Au2In2S3Te (C2)

This crystal was derived from Ag2In2S3Te (C2; itself a constructed crystal) by replacing Ag by Au.

Structure relaxed by PBEsol in the program VASP. Relaxed separately: the hybrid HSE06 (VASP) and the machine-learned potential PET-OMat-S.

Computing times, on virtual CPUs of a shared Intel Xeon server
Method | k-points | One run
PBEsol (VASP) | 5×5×5 | 2.5 min on 1 CPU
r2SCAN (VASP) | 5×5×5 | 4.2 min on 2 CPUs
M06 (VASP) | 3×3×3 | 16 min on 6 CPUs
HSE06 (VASP) | 3×3×3 | 4.6 min on 16 CPUs
PET-OMat-S | n/a | under 1 s on 1 CPU
One run is the wall time to compute the 8-atom cell from scratch, at fixed geometry with those k-points, plus any analysis of its bands, orbitals and charges, which differs between methods. Semilocal runs correct the energies, forces and stresses of HSE06 (VASP) for a coarse k-mesh, and a single run's time leaves them out.

An atom moved by 0.9 Å as the cell relaxed, so its bonds may not be those that it was built with. Spin-orbit coupling is left out of the properties listed below, though the crystal holds Te. The formation energy's elemental references include the S8 molecule. The HSE06 k-mesh is coarse, which can put its gap about 0.05 eV off.

data_Au2In2S3Te
_symmetry_space_group_name_H-M 'C2'
_symmetry_Int_Tables_number 5
_cell_length_a 12.414
_cell_length_b 5.955
_cell_length_c 6.084
_cell_angle_alpha 90
_cell_angle_beta 116.37
_cell_angle_gamma 90
loop_
_atom_site_label
_atom_site_fract_x
_atom_site_fract_y
_atom_site_fract_z
S1 0 0.2721 0.5
S2 0.2373 0.1846 0.2362
Au1 0.3765 0.4688 0.2861
In1 0.1383 0.4911 0.36
Te1 0 0.7928 0

In has 3 S at 2.50 to 2.58 and 1 Te at 2.76 Å.

At 0 K, PBEsol finds no imaginary vibration at the zone centre.

Property | Method and value
Band gap (eV) | PBEsol gives 0.65, HSE06 gives 1.61
Formation energy (eV/atom) | PBEsol gives −0.270, HSE06 gives −0.369, PET-OMat-S gives −0.306
Volume per atom (Å³) | PBEsol gives 25.19, HSE06 gives 27.00, PET-OMat-S gives 28.01
Bulk modulus (GPa) | PBEsol gives 30, PET-OMat-S gives 16
Harmonic-mean electron mass (m_e) | PBEsol gives 0.311, HSE06 gives 0.314
Harmonic-mean hole mass (m_e) | HSE06 gives 0.72

In PBEsol the gap is indirect; the valence edge is mainly Au d, S p and Te p. In GPAW, PBEsol gives a band gap of 0.56 eV and a harmonic-mean electron mass of 0.252 m_e.